Relaxed structures: amorphous Al80Si20 oxynitride with 34% N

A learned potential made each cell by melting and quenching, and DFT then relaxed it at 0 K.

A cell of the glass, with its volume free (Al33N19O37Si8), relaxed in r2SCAN+rVV10:
97
Lattice="10.2955 0 0 0 10.2955 0 0 0 10.2955" pbc="T T T"
O 8.942 2.74 0.027
Al 1.605 4.083 0.11
Al 7.644 4.164 0.226
O 3.322 4.39 0.208
N 3.827 10.294 0.338
O 1.752 2.307 0.483
O 6.885 0.893 0.593
O 8.838 9.533 0.637
Al 5.148 1.22 0.665
O 4.775 7.03 0.707
O 7.974 5.756 1.086
Al 4.112 5.483 1.263
Al 9.632 6.322 1.309
Al 2.367 9.753 1.304
O 0.605 4.881 1.426
O 2.155 8.094 1.433
Al 8.35 1.669 1.552
Al 6.421 6.556 1.609
O 7.444 3.197 1.827
Al 1.299 1.95 2.202
O 4.808 2.087 2.198
Al 8.2 9.028 2.19
O 9.546 7.712 2.407
N 5.498 5.156 2.474
N 6.732 8.049 2.547
O 9.911 1.875 2.62
Al 5.963 3.419 2.642
N 2.821 5.595 2.64
O 2.114 0.463 2.751
Al 2.753 7.379 2.814
O 8.1 0.333 2.964
Si 1.354 4.793 2.96
O 1.95 3.24 3.291
Al 4.347 5.592 3.81
O 5.25 9.973 3.826
Al 4.861 1.315 3.896
N 4.272 7.484 3.938
Si 5.754 8.443 3.866
N 0.184 5.221 3.987
Al 10.259 7.966 3.979
O 0.145 9.709 4.042
Al 9.348 0.874 4.153
O 6.074 2.63 4.233
O 1.685 7.709 4.181
Al 1.771 0.121 4.569
N 3.339 1.417 5.034
Al 2.877 3.231 4.96
O 9.153 7.144 5.083
N 4.053 4.567 5.199
Si 9.629 5.524 5.34
Al 3.062 7.739 5.305
O 6.484 8.078 5.271
O 0.683 1.324 5.401
O 8.374 1.806 5.435
Al 7.203 3.142 5.465
N 8.009 4.913 5.741
Al 7.513 6.881 5.93
N 2.686 9.338 6.146
O 9.089 9.761 6.211
O 1.665 3.487 6.294
Si 3.437 0.562 6.575
O 0.165 5.608 6.748
Si 1.092 2.031 6.824
Al 4.389 5.47 6.753
N 2.83 6.658 6.781
Al 8.637 0.96 7.027
O 4.929 0.557 7.112
N 6.386 3.273 7.113
N 6.086 6.079 7.299
Si 7.198 4.713 7.431
Al 1.837 4.993 7.373
Si 9.456 8.698 7.375
O 9.942 2.138 7.64
N 8.395 7.381 7.567
Si 2.305 8.141 7.581
N 2.294 1.253 7.747
Al 5.848 1.757 7.939
N 0.664 8.153 7.945
O 3.593 4.449 7.953
O 7.365 0.964 8.235
Al 9.758 6.159 8.436
Al 6.745 7.44 8.355
O 9.162 9.74 8.646
N 8.358 4.764 8.688
O 3.301 8.408 8.791
Al 9.627 3.433 8.863
N 0.808 4.566 8.894
Al 4.541 3.902 9.305
O 4.856 2.163 9.404
N 6.291 8.728 9.441
Al 2.423 0.929 9.578
Al 7.573 10.042 9.642
Al 10.239 8.9 9.869
Al 4.555 8.605 10
O 5.95 4.527 10.079
O 9.966 7.087 10.058
O 1.191 10.105 10.288

A cell of the glass, with its volume free (Al34N20O39Si9), relaxed in r2SCAN+rVV10:
102
Lattice="10.3128 0 0 0 10.3128 0 0 0 10.3128" pbc="T T T"
O 7.923 7.435 0.047
N 7.224 10.111 0.139
Al 9.812 1.467 0.256
O 0.838 7.949 0.327
O 8.151 2.242 0.354
O 1.897 5.2 0.456
Al 5.668 9.205 0.592
O 2.168 10.282 0.574
N 0.493 2.85 0.703
O 5.722 2.957 0.846
Si 3.284 1.155 0.902
O 9.671 5.535 0.858
N 4.763 0.371 1.147
Al 6.621 1.391 1.053
Si 0.998 9.314 1.109
O 9.84 10.117 1.055
Al 8.18 8.9 1.165
O 6.737 5.487 1.282
O 3.427 7.157 1.357
Al 10.233 4.114 1.848
Al 2.696 5.585 2.028
Al 8.396 6.113 2.037
Al 5.725 4.228 2.12
N 6.329 8.676 2.244
N 2.713 1.809 2.345
O 9.16 7.823 2.275
N 3.948 4.359 2.398
N 1.377 9.087 2.809
O 6.571 1.157 2.931
O 1.403 4.214 2.949
Al 5.301 10.219 2.901
Si 2.85 3.306 3.105
Al 3.065 7.936 3.176
N 9.277 4.905 3.291
O 1.94 6.521 3.343
Al 2.259 0.397 3.42
Si 10.121 8.494 3.441
O 6.613 3.693 3.562
O 7.23 6.431 3.623
Si 6.144 7.688 3.625
O 9.289 9.754 3.906
N 4.551 7.201 3.96
N 3.831 9.998 4.016
Al 0.563 5.56 4.113
Al 6.906 2.121 4.41
Al 7.758 4.84 4.357
O 1.132 1.122 4.622
O 10.272 7.358 4.57
N 2.875 3.154 4.791
Al 9.68 0.724 4.929
O 6.663 8.658 4.875
O 8.539 1.983 4.957
Si 1.816 2.205 5.707
Al 4.284 0.139 5.773
N 5.632 1.693 5.816
Al 4.386 7.159 5.758
Al 4.235 2.973 5.966
O 7.401 4.453 5.985
O 0.435 5.396 5.95
Al 10.298 7.081 6.327
Al 7.102 7.858 6.331
O 0.552 2.811 6.529
O 9.984 0.309 6.582
O 2.968 6.537 6.616
O 5.863 6.609 6.566
N 3.052 1.561 6.727
N 4.155 8.816 6.675
O 8.634 7.213 6.772
O 4.477 4.422 6.895
O 0.967 8.349 6.994
Al 6.317 4.938 7.255
Al 9.506 1.847 7.406
Si 6.143 1.668 7.546
Al 0.26 4.475 7.482
Al 2.618 8.171 7.5
O 6.905 8.905 7.74
N 7.762 1.304 7.92
Al 3.297 5.36 7.915
Al 0.392 9.776 7.989
O 9.256 3.503 8.209
Al 5.217 9.042 8.153
N 4.972 0.576 8.296
Si 3.289 0.995 8.337
O 1.873 4.299 8.327
N 6.121 3.234 8.383
O 2.271 9.965 8.358
O 10.202 6.122 8.511
O 7.275 5.793 8.603
Al 8.635 7.099 8.631
O 9.317 8.869 8.708
Al 7.927 9.982 8.754
O 10.24 1.01 8.904
Al 7.825 2.923 9.049
O 2.655 7.084 8.974
N 4.499 5.343 9.58
N 3.238 2.207 9.726
Al 4.853 3.489 9.713
N 5.145 7.929 9.703
Al 1.788 3.516 9.986
Al 6.425 6.362 10.039
Si 3.841 6.877 10.086
Al 0.61 6.303 10.154

A cell of the glass, with its volume free (Al33N19O37Si8), relaxed in r2SCAN+rVV10:
97
Lattice="10.268 0 0 0 10.268 0 0 0 10.268" pbc="T T T"
N 4.923 3.271 0.033
N 1.07 6.691 0.036
N 2.333 9.654 0.208
N 10.12 0.678 0.408
Si 1.526 0.934 0.447
Si 6.556 3.11 0.532
O 7.307 6.957 0.745
O 7.712 9.96 0.733
O 4.868 0.58 0.78
Al 4.119 9.113 0.915
Al 1.528 8.28 1.025
O 3.205 5.282 1.107
O 6.573 4.473 1.488
Al 4.69 4.374 1.61
Al 9.298 9.797 1.645
O 1.945 1.882 1.665
Al 10.194 6.366 1.659
Al 6.336 0.31 1.837
O 6.942 2.125 1.814
N 10.219 8.213 1.993
O 5.628 8.886 2.042
Al 6.332 7.314 2.055
O 9.313 4.914 2.172
N 3.017 8.178 2.3
Al 8.026 3.708 2.539
Al 2.997 6.345 2.622
O 4.372 3.087 2.774
O 4.812 5.876 2.825
N 1.248 6.002 3.015
Al 2.871 2.144 3.071
O 8.869 10.238 3.255
O 9.384 2.786 3.364
Al 0.351 4.359 3.437
O 3.424 0.528 3.47
O 6.085 0.745 3.634
O 7.081 6.835 3.583
Al 0.675 7.794 3.75
Si 3.101 9.227 3.706
Al 5.695 2.487 3.853
O 1.795 3.267 3.979
N 6.966 3.885 4.087
Al 6.063 5.466 4.08
Al 9.372 1.228 4.251
O 4.446 8.666 4.65
N 1.716 9.034 4.59
N 9.728 7.286 4.927
Al 5.857 9.858 4.937
Al 7.975 7.551 4.958
O 4.721 2.687 5.294
N 9.96 4.372 5.335
O 0.506 1.332 5.395
Al 8.258 3.494 5.373
O 8.203 1.695 5.5
Al 1.084 3.016 5.569
O 2.879 6.125 5.586
O 7.053 8.821 5.564
O 5.535 5.931 5.683
Al 4.207 7.222 5.787
Si 9.749 5.986 5.939
Al 1.55 10.205 5.966
O 8.064 6.14 6.245
O 2.941 1.033 6.363
Si 4.384 1.728 6.531
N 5.703 0.571 6.578
Al 7.307 1.494 6.993
O 1.839 3.695 7.021
Al 6.667 5.312 6.955
Al 2.207 5.473 7.015
N 7.446 3.553 7.128
O 0.548 6.197 7.265
N 4.249 7.948 7.415
O 1.282 9.544 7.538
Al 5.358 9.354 7.757
O 4.483 2.683 7.899
O 8.1 0.61 8.355
O 9.825 2.776 8.359
Si 8.476 3.869 8.536
Al 1.324 2.981 8.584
N 5.829 5.769 8.551
Al 2.477 10.085 8.626
O 4.258 0.089 8.688
Al 4.704 4.242 8.743
N 3.233 5.551 8.65
Si 4.457 6.905 8.707
O 6.599 8.491 8.687
N 8.709 5.471 8.862
Al 10.08 6.682 8.877
O 9.012 8.021 9.128
N 2.257 1.616 9.282
Al 7.406 6.763 9.319
Al 7.955 9.373 9.322
Al 9.048 1.58 9.569
Al 4.161 1.607 9.685
N 7.842 2.934 9.807
O 1.299 4.144 9.842
Si 2.194 5.429 10.067
O 4.362 7.626 10.156

A cell of the glass, with its volume free (Al33N19O37Si8), relaxed in r2SCAN+rVV10:
97
Lattice="10.258 0 0 0 10.258 0 0 0 10.258" pbc="T T T"
O 7.9 0.389 0.123
Al 9.78 7.371 0.123
Al 0.322 1.971 0.226
O 8.064 7.755 0.151
Al 4.183 9.658 0.362
O 1.53 3.366 0.473
Al 6.266 3.56 0.608
O 5.917 9.342 0.637
N 7.596 4.804 0.909
Al 6.797 6.643 1.142
O 4.681 4.039 1.32
Al 1.451 9.384 1.369
O 0.559 7.829 1.461
Al 3.957 5.658 1.568
Al 6.764 0.377 1.67
O 6.232 2.105 1.696
O 10.137 2.118 1.942
N 3.216 9.313 1.864
O 5.067 6.939 1.991
Al 0.834 3.626 2.18
N 10.101 5.124 2.319
Si 8.41 5.032 2.487
Al 4.802 2.703 2.576
O 2.579 5.864 2.663
O 8.114 0.086 2.814
Al 0.817 6.594 2.772
N 7.727 6.571 2.818
O 0.969 10.199 2.903
Al 4.69 8.445 2.983
O 5.667 10.01 3.014
Al 9.687 0.846 3.135
O 3.618 1.522 3.134
O 1.934 3.489 3.532
O 7.942 3.82 3.494
Al 2.723 10.234 3.467
N 4.618 3.821 4.033
Al 3.032 4.839 4.087
Al 7.013 9.605 4.137
O 5.963 7.98 4.26
O 3.285 8.612 4.291
Si 7.384 7.135 4.411
N 0.84 7.344 4.435
Al 3.086 2.485 4.552
N 9.527 1.466 4.811
Al 8.592 3.013 4.919
N 8.293 8.514 5.037
Al 6.046 4.379 5.102
Si 2.352 7.515 5.106
O 3.273 6.139 5.279
N 2.419 0.893 5.352
N 7.321 5.801 5.464
O 6.66 0.285 5.632
Al 9.937 8.111 5.683
O 2.7 3.779 5.804
O 7.041 3.095 5.857
Al 0.562 0.967 5.963
N 9.66 4.114 6.06
O 4.372 9.322 6.544
Al 1.148 3.874 6.608
Si 8.567 5.402 6.553
Al 8.27 10.091 6.589
Si 3.329 0.469 6.714
O 5.161 4.465 6.726
O 2.022 7.821 6.701
N 10.114 9.7 6.824
Al 3.531 5.131 6.89
O 9.599 6.708 6.883
Si 5.774 10.202 6.974
N 4.701 1.3 7.342
O 0.743 2.246 7.256
O 8.31 1.479 7.508
Al 6.506 3.673 7.524
Al 9.314 2.95 7.632
Al 3.39 8.315 7.707
O 4.116 6.589 7.773
N 1.78 5.08 7.867
N 6.935 9.512 7.942
O 2.416 10.085 7.893
N 8.024 4.604 7.984
Al 0.63 6.489 8.124
Al 0.78 9.692 8.452
O 3.586 3.306 8.753
Si 4.6 2.06 8.904
O 0.533 8.049 9.038
Al 7.812 1.652 9.207
N 6.21 2.717 9.156
Si 4.354 6.805 9.39
N 3.79 8.367 9.44
N 9.28 2.799 9.52
Al 2.378 4.314 9.476
O 9.997 5.806 9.605
Al 8.723 4.578 9.705
Al 7.178 9.126 9.686
O 5.8 6.361 9.892
O 4.151 1.063 10.068
O 0.807 0.222 10.166
O 3.249 5.762 10.185

A cell of the glass, with its volume free (Al34N20O39Si9), relaxed in r2SCAN+rVV10:
102
Lattice="10.2284 0 0 0 10.2284 0 0 0 10.2284" pbc="T T T"
O 6.553 2.987 0.003
N 1.121 0.228 0.115
Al 5.604 1.413 0.135
Si 8.793 4.913 0.129
N 7.305 0.485 0.212
Al 1.361 5.852 0.167
O 4.044 3.824 0.254
N 0.499 7.482 0.27
Si 0.328 3.185 0.644
Al 5.738 4.578 0.556
Al 8.089 2.103 0.683
O 7.414 5.322 0.914
Al 6.593 7.27 1.009
N 0.026 4.838 1.084
O 5.172 6.22 1.106
N 8.346 7.974 1.117
Al 3.551 6.839 1.159
N 3.012 8.582 1.432
Al 4.399 9.833 1.469
Si 0.713 0.5 1.743
N 9.979 1.946 1.732
Al 7.522 9.607 1.701
N 4.759 1.514 1.809
O 2.274 5.806 1.784
Al 3.722 3.188 1.899
Al 9.982 7.765 1.997
N 5.903 8.749 1.997
O 7.596 2.607 2.329
N 0.404 9.3 2.641
N 5.202 4.077 2.736
O 2.046 0.827 2.772
O 2.183 3.399 2.77
Al 5.98 2.372 2.979
Al 1.051 5.096 3.046
O 8.117 0.181 3.123
Al 2.225 9.142 3.102
Al 9.062 2.475 3.366
O 0.078 6.72 3.372
Al 5.184 8.398 3.604
O 9.902 4.066 3.679
O 4.311 6.798 3.687
O 3.89 9.657 3.685
Si 5.224 5.35 3.837
Al 1.908 2.135 3.974
O 6.659 6.105 4.175
O 5.905 1.555 4.581
O 2.14 7.988 4.648
Al 7.807 9.654 4.627
O 0.295 1.772 4.746
O 1.764 5.203 4.699
Al 0.21 7.813 4.831
O 8.081 3.02 4.867
O 8.481 7.994 4.892
Al 4.5 0.493 4.984
Al 2.988 6.347 5.006
N 6.078 9.193 4.978
O 3.3 2.043 5.151
O 4.352 4.962 5.191
Al 9.237 4.265 5.284
Si 7.428 6.813 5.462
O 8.383 0.623 5.816
N 0.509 9.444 5.836
Al 7.048 2.117 5.931
Si 10.076 0.743 6.001
O 8.401 5.643 6.036
Al 3.992 3.482 6.092
Al 2.429 8.674 6.505
O 5.615 3.06 6.577
O 0.214 7.076 6.598
Si 5.68 8.842 6.575
N 4.059 9.647 6.587
O 3.071 6.916 6.735
N 6.43 7.285 6.784
O 9.922 3.987 6.918
Al 0.025 8.657 7.461
N 0.134 1.247 7.631
O 7.667 2.482 7.619
Al 9.924 5.671 7.556
O 3.287 4.092 7.661
O 6.204 9.94 7.728
Al 9.356 2.712 8.029
Al 2.784 5.805 8.079
Al 4.305 0.367 8.234
N 1.703 9.075 8.247
Al 6.203 3.256 8.306
O 2.73 1.331 8.356
Al 6.837 6.468 8.405
O 1.123 5.464 8.603
N 8.887 8.782 8.594
Si 1.311 0.523 8.68
O 4.919 2.041 8.75
O 6.005 4.966 8.804
N 8.712 6.075 9.02
Al 3.206 2.954 9.105
Al 7.264 9.444 9.073
O 6.462 7.809 9.505
O 3.023 6.551 9.677
N 9.134 3.246 9.791
Si 9.17 7.664 9.817
O 4.6 10.111 9.913
O 1.688 3.02 10.051
Al 1.832 8.721 10.162

A cell of the glass, with its volume free (Al33N19O37Si8), relaxed in r2SCAN+rVV10:
97
Lattice="10.1326 0 0 0 10.1326 0 0 0 10.1326" pbc="T T T"
O 8.804 8.01 0.036
O 2.901 1.488 0.222
O 1.274 7.795 0.298
N 6.195 2.143 0.428
N 0.073 5.399 0.432
Al 7.943 9.503 0.363
Al 8.602 6.338 0.571
Al 5.959 6.403 0.769
Al 1.934 10.05 0.81
Al 4.443 1.983 1.036
Al 0.029 3.522 1.015
O 5.781 4.676 1.101
N 3.373 8.83 1.059
Si 1.158 6.443 1.295
Si 5.064 9.139 1.326
N 2.736 5.997 1.697
O 7.562 6.374 1.927
O 0.669 10.115 2.015
N 8.032 0.001 2.073
N 5.081 0.51 2.112
Al 6.778 1.317 2.087
O 9.442 2.316 2.086
N 5.405 7.591 2.141
Si 9.476 0.697 2.531
O 1.151 3.775 2.466
Al 3.578 7.442 2.454
N 4.052 2.994 2.554
O 0.295 6.974 2.564
Al 5.67 3.907 2.691
Al 2.815 4.414 2.706
O 6.813 2.646 3.255
O 2.559 0.587 3.505
Al 4.166 1.3 3.522
Al 6.717 6.705 3.502
Al 0.099 2.961 3.779
N 6.114 5.014 4.06
O 3.402 8.23 4.115
O 9.612 1.147 4.152
Al 0.019 7.314 4.213
O 8.998 4.073 4.447
N 3.204 5.134 4.389
Si 2.324 9.441 4.418
O 0.85 8.805 4.723
O 4.941 0.679 4.929
Al 7.304 3.644 4.852
N 8.434 7.016 4.869
O 5.922 7.642 4.999
N 1.331 3.077 5.174
O 0.7 5.893 5.248
Si 1.94 4.636 5.349
Al 4.761 4.791 5.281
Al 9.096 5.368 5.747
Al 8.833 0.74 5.756
O 7.574 2.035 5.79
Si 7.356 7.971 5.804
Al 4.227 7.639 5.854
O 7.741 9.516 5.885
O 2.588 0.016 5.955
Al 5.886 1.558 6.016
N 5.022 3.225 6.135
Al 1.56 1.668 6.248
O 7.551 4.796 6.382
O 2.494 7.588 6.429
O 4.821 5.917 6.839
N 0.169 0.68 6.907
O 2.305 4.895 6.917
Al 1.434 9.098 6.969
O 4.86 8.814 7.115
Al 1.306 6.438 7.257
O 7.044 7.389 7.385
Al 3.826 0.136 7.488
O 9.884 5.357 7.478
O 2.614 1.635 7.705
Al 6.707 5.578 7.693
O 0.314 7.94 7.7
N 5.308 1.294 7.85
Si 4.951 3.013 7.807
Al 3.586 5.344 8.145
O 6.177 3.984 8.416
Al 5.793 8.171 8.486
O 2.742 9.193 8.455
Al 9.884 1.173 8.691
O 2.347 6.376 8.771
N 3.723 3.632 8.89
Al 9.904 4.434 8.94
N 8.26 0.539 9.105
Si 2.431 2.526 9.089
Al 6.513 0.924 9.2
N 0.766 2.867 9.336
Al 0.1 8.508 9.336
O 4.785 6.922 9.384
O 7.22 5.946 9.527
O 0.716 0 9.608
Al 3.006 7.786 9.637
O 8.576 3.683 9.92
N 6.081 9.274 9.985
Al 6.83 3.796 10.062
